Relaxed crystal structures

Nb2MoO8 (P1), relaxed in HSE06:
{"group": "P1", "cell": {"a": 3.846, "b": 3.985, "c": 10.211, "alpha": 89.63, "beta": 79.14, "gamma": 89.84}, "sites": [["Nb", "1a", 0, 0, 0], ["Nb", "1a", 0.3686, 0.1368, 0.2624], ["Mo", "1a", 0.2768, 0.1574, 0.6316], ["O", "1a", 0.105, 0.0679, 0.8133], ["O", "1a", 0.2388, 0.5819, 0.6315], ["O", "1a", 0.2868, 0.0757, 0.4493], ["O", "1a", 0.3679, 0.5775, 0.2611], ["O", "1a", 0.4761, 0.0621, 0.0487], ["O", "1a", 0.7196, 0.0983, 0.6314], ["O", "1a", 0.8937, 0.0749, 0.2133], ["O", "1a", 0.9989, 0.5595, 0.0006]]}
